Relaxed structures: P6/mmm ScB2(10-11) on Fm-3m Au(111)

5 cells of ScB2(10-11) on 9 of Au(111), with [4-51-3] along [10-1]; the film is strained by −2.2% and −3.9% in the plane and +0.6% along its normal. The learned potential PET-MAD placed the film on the substrate, for up to three pairs of terminations. DFT then relaxed up to 6 Å on each side of the interface, with the rest of the substrate held and the rest of the film rigid, and the same atoms of each slab alone.

The interface (45 Au, 60 B and 30 Sc atoms), relaxed in r2SCAN+rVV10:
135
Lattice="8.722 0 0 -4.361 7.5535 0 0 0 38.4" pbc="T T F"
Au 0.001 1.676 7.687
Au 2.909 1.676 7.687
Au 5.816 1.676 7.687
Au -1.452 4.194 7.687
Au 1.455 4.194 7.687
Au 4.362 4.194 7.687
Au -2.906 6.712 7.687
Au 0.001 6.712 7.687
Au 2.909 6.712 7.687
Au 1.454 2.514 10.115
Au 4.361 2.514 10.115
Au 7.269 2.514 10.115
Au 0 5.032 10.115
Au 2.907 5.032 10.115
Au 5.815 5.032 10.115
Au -1.454 7.55 10.115
Au 1.454 7.55 10.115
Au 4.361 7.55 10.115
Au 1.454 0.839 12.486
Au 4.361 0.839 12.486
Au 7.268 0.839 12.486
Au 0 3.357 12.486
Au 2.907 3.357 12.486
Au 5.815 3.357 12.486
Au -1.454 5.875 12.486
Au 1.454 5.875 12.486
Au 4.361 5.875 12.486
Au 5.84 1.656 14.839
Au 1.394 4.145 14.793
Au 4.454 4.145 14.83
Au -1.442 4.28 14.819
Au -2.864 6.776 14.838
Au 3.002 6.76 14.773
Au 2.927 1.725 14.853
Au 0.119 6.692 14.877
Au 0.043 1.654 15.037
Au 2.898 5.011 16.927
Au 3.087 0.039 17.132
Au -1.584 2.743 17.147
Au 5.602 5.362 17.281
Au 1.798 7.538 17.271
Au 4.413 2.453 17.395
Au 1.53 2.733 17.41
Au -0.131 5.1 17.405
Au 0.178 0.362 17.715
B 7.134 0.458 19.492
B 1.95 3.487 19.531
B -3.266 6.462 19.493
B 4.563 1.998 19.567
B -0.649 5.008 19.568
Sc 3.164 5.596 19.596
Sc 2.304 1.069 19.673
Sc -0.32 2.584 19.674
Sc 5.799 4.039 19.674
Sc 0.502 7.104 19.665
B 0.011 0.133 20.118
B 6.13 1.66 20.177
B 3.506 3.192 20.187
B 0.913 4.689 20.184
B -1.724 6.194 20.178
B 0.581 1.12 21.535
B 6.688 2.622 21.566
B 4.065 4.145 21.562
B 1.459 5.652 21.56
B -1.17 7.16 21.567
Sc 7.032 0.196 21.904
Sc 4.413 1.712 21.919
Sc 1.793 3.221 21.933
Sc -0.822 4.735 21.919
Sc -3.444 6.245 21.903
B 2.148 0.818 22.277
B -0.465 2.326 22.277
B 5.639 3.84 22.282
B 3.026 5.356 22.279
B 0.408 6.862 22.281
B 5.316 0.254 23.725
B 2.693 1.762 23.727
B 0.08 3.271 23.727
B -2.537 4.788 23.725
B 3.571 6.299 23.726
Sc 0.432 0.864 24.066
Sc 6.54 2.377 24.072
Sc 3.922 3.891 24.071
Sc 1.309 5.4 24.071
Sc -1.311 6.91 24.071
B 4.277 1.479 24.443
B 1.66 2.99 24.443
B -0.957 4.5 24.443
B 5.149 6.011 24.443
B 2.532 7.522 24.443
B 7.436 0.909 25.889
B 4.819 2.419 25.889
B 2.203 3.93 25.889
B -0.414 5.441 25.889
B -3.03 6.951 25.889
Sc 5.166 0.003 26.247
Sc 2.549 1.513 26.247
Sc -0.067 3.024 26.247
Sc 6.038 4.535 26.247
Sc 3.422 6.045 26.247
B 0.289 0.615 26.6
B 6.395 2.126 26.6
B 3.778 3.636 26.6
B 1.162 5.147 26.6
B -1.455 6.658 26.6
B 3.44 0.032 28.067
B 0.823 1.542 28.067
B 6.929 3.053 28.067
B 4.312 4.564 28.067
B 1.695 6.074 28.067
Sc 7.279 0.641 28.362
Sc 4.663 2.151 28.362
Sc 2.046 3.662 28.362
Sc -0.57 5.173 28.362
Sc -3.187 6.684 28.362
B 2.391 1.234 28.776
B -0.226 2.744 28.776
B 5.88 4.255 28.776
B 3.263 5.766 28.776
B 0.646 7.276 28.776
B 5.582 0.717 30.243
B 2.965 2.228 30.243
B 0.349 3.739 30.243
B -2.268 5.249 30.243
B 3.837 6.76 30.243
B 7.176 0.458 30.729
Sc 0.688 1.311 30.653
B 4.559 1.968 30.729
Sc 6.793 2.822 30.653
B 1.943 3.479 30.729
Sc 4.177 4.332 30.653
B -0.674 4.99 30.729
Sc 1.56 5.843 30.653
B -3.291 6.5 30.729
Sc -1.056 7.354 30.653

The strained slab of P6/mmm ScB2(10-11) alone (60 B and 30 Sc atoms), relaxed in r2SCAN+rVV10:
90
Lattice="8.722 0 0 -4.361 7.5535 0 0 0 25.6" pbc="T T F"
B 7.135 0.414 7.239
B 4.518 1.925 7.239
B 1.902 3.435 7.239
B -0.715 4.946 7.239
B -3.331 6.457 7.239
Sc 2.277 1.063 7.303
Sc -0.34 2.574 7.303
Sc 5.765 4.084 7.303
Sc 3.149 5.595 7.303
Sc 0.532 7.106 7.303
B 0.006 0.151 7.731
B 6.111 1.662 7.731
B 3.495 3.173 7.731
B 0.878 4.683 7.731
B -1.739 6.194 7.731
B 0.586 1.155 9.181
B 6.691 2.666 9.181
B 4.074 4.177 9.181
B 1.458 5.687 9.181
B -1.159 7.198 9.181
Sc 7.029 0.229 9.587
Sc 4.412 1.74 9.587
Sc 1.795 3.251 9.587
Sc -0.821 4.761 9.587
Sc -3.438 6.272 9.587
B 2.151 0.846 9.9
B -0.466 2.356 9.901
B 5.64 3.867 9.9
B 3.023 5.378 9.9
B 0.407 6.888 9.9
B 5.303 0.262 11.361
B 2.687 1.773 11.361
B 0.07 3.283 11.362
B -2.547 4.794 11.361
B 3.559 6.305 11.361
Sc 0.423 0.874 11.7
Sc 6.529 2.385 11.7
Sc 3.912 3.895 11.7
Sc 1.296 5.406 11.7
Sc -1.321 6.917 11.7
B 4.266 1.487 12.079
B 1.65 2.998 12.079
B -0.967 4.508 12.079
B 5.138 6.019 12.079
B 2.522 7.53 12.079
B 7.426 0.917 13.526
B 4.809 2.427 13.526
B 2.192 3.938 13.526
B -0.424 5.449 13.526
B -3.041 6.959 13.526
Sc 5.156 0.01 13.883
Sc 2.539 1.521 13.883
Sc -0.078 3.032 13.883
Sc 6.028 4.543 13.883
Sc 3.411 6.053 13.883
B 0.279 0.623 14.236
B 6.385 2.134 14.236
B 3.768 3.644 14.236
B 1.151 5.155 14.236
B -1.465 6.666 14.236
B 3.429 0.039 15.703
B 0.813 1.55 15.703
B 6.918 3.061 15.703
B 4.302 4.572 15.703
B 1.685 6.082 15.703
Sc 7.269 0.649 15.999
Sc 4.652 2.159 15.999
Sc 2.036 3.67 15.999
Sc -0.581 5.181 15.999
Sc -3.197 6.691 15.999
B 2.38 1.241 16.413
B -0.236 2.752 16.413
B 5.869 4.263 16.413
B 3.253 5.773 16.413
B 0.636 7.284 16.413
B 5.572 0.725 17.88
B 2.955 2.236 17.88
B 0.338 3.747 17.88
B -2.278 5.257 17.88
B 3.827 6.768 17.88
Sc 0.678 1.319 18.289
Sc 6.783 2.83 18.289
Sc 4.166 4.34 18.289
Sc 1.55 5.851 18.289
Sc -1.067 7.362 18.289
B 7.166 0.466 18.365
B 4.549 1.976 18.365
B 1.932 3.487 18.365
B -0.684 4.998 18.365
B -3.301 6.508 18.365
